Relaxed structures: R-3m MgCN2(01-12) on P63mc ZnO(10-10)

1 cell of MgCN2(01-12) on 1 of ZnO(10-10), with [2-1-10] along [1-210]; the film is strained by +2.7% and −0.3% in the plane and −0.2% along its normal. The learned potential PET-MAD placed the film on the substrate, for up to three pairs of terminations. DFT then relaxed up to 6 Å on each side of the interface, with the rest of the substrate held and the rest of the film rigid, and the same atoms of each slab alone.

The interface (7 C, 7 Mg, 14 N, 16 O and 16 Zn atoms), relaxed in r2SCAN+rVV10:
60
Lattice="3.232 0 0 0 5.2019 0 0 0 51.84" pbc="T T F"
O 1.613 3.217 6.692
Zn 1.609 5.027 7.016
Zn 3.229 2.608 7.494
O 3.225 0.644 7.621
O 3.231 3.235 9.45
Zn 3.231 5.194 9.523
O 1.615 0.644 10.4
Zn 1.615 2.624 10.368
Zn 1.616 0.002 12.254
O 1.616 3.228 12.254
O 0 0.627 13.187
Zn 0 2.603 13.187
Zn 0 0.002 15.053
O 0 3.228 15.053
O 1.616 0.627 15.986
Zn 1.616 2.603 15.986
Zn 1.616 0.002 17.852
O 1.616 3.228 17.852
O 0 0.627 18.785
Zn 0 2.603 18.785
Zn 0 0.002 20.651
O 0 3.228 20.651
O 1.616 0.627 21.584
Zn 1.616 2.603 21.584
O 1.647 3.246 23.43
Zn 1.591 0.019 23.465
Zn 0.032 2.605 24.328
O 3.204 0.636 24.406
O 0.136 3.256 26.179
Zn 3.141 0.017 26.307
Zn 1.753 2.549 27.017
O 1.507 0.615 27.235
N 2.755 2.453 28.931
Mg 1.275 0.91 29.271
C 2.845 3.6 29.352
N 2.933 4.754 29.746
N 1.27 1.279 31.469
C 1.277 2.426 31.896
Mg 2.896 5.046 31.901
N 1.284 3.578 32.324
N 2.897 0.179 34.008
C 2.897 1.295 34.505
Mg 1.28 3.898 34.503
N 2.897 2.412 35.001
N 1.281 4.314 36.612
C 1.281 0.229 37.109
Mg 2.896 2.831 37.107
N 1.281 1.345 37.605
N 2.897 3.248 39.217
Mg 1.28 1.765 39.711
C 2.897 4.364 39.714
N 2.897 0.279 40.209
N 1.28 2.073 41.905
Mg 2.894 0.629 42.34
C 1.279 3.238 42.281
N 1.279 4.397 42.654
N 2.894 0.81 44.599
Mg 1.278 4.549 44.79
C 2.896 2.013 44.902
N 2.895 3.197 45.154

The strained slab of R-3m MgCN2(01-12) alone (7 C, 7 Mg and 14 N atoms), relaxed in r2SCAN+rVV10:
28
Lattice="3.232 0 0 0 5.2019 0 0 0 30.24" pbc="T T F"
N 2.896 2.491 7.064
C 2.896 3.678 7.321
Mg 1.28 1.139 7.452
N 2.896 4.884 7.616
N 1.28 1.282 9.575
C 1.28 2.447 9.945
Mg 2.896 5.052 9.89
N 1.28 3.616 10.315
N 2.897 0.192 12.02
C 2.897 1.308 12.517
Mg 1.28 3.91 12.515
N 2.897 2.425 13.012
N 1.281 4.327 14.624
C 1.281 0.242 15.121
Mg 2.896 2.844 15.119
N 1.281 1.358 15.617
N 2.897 3.261 17.228
Mg 1.28 1.778 17.723
C 2.897 4.377 17.725
N 2.897 0.291 18.221
N 1.28 2.086 19.916
C 1.279 3.251 20.292
Mg 2.894 0.642 20.352
N 1.279 4.41 20.666
N 2.895 0.823 22.61
Mg 1.278 4.562 22.802
C 2.896 2.025 22.914
N 2.896 3.21 23.166
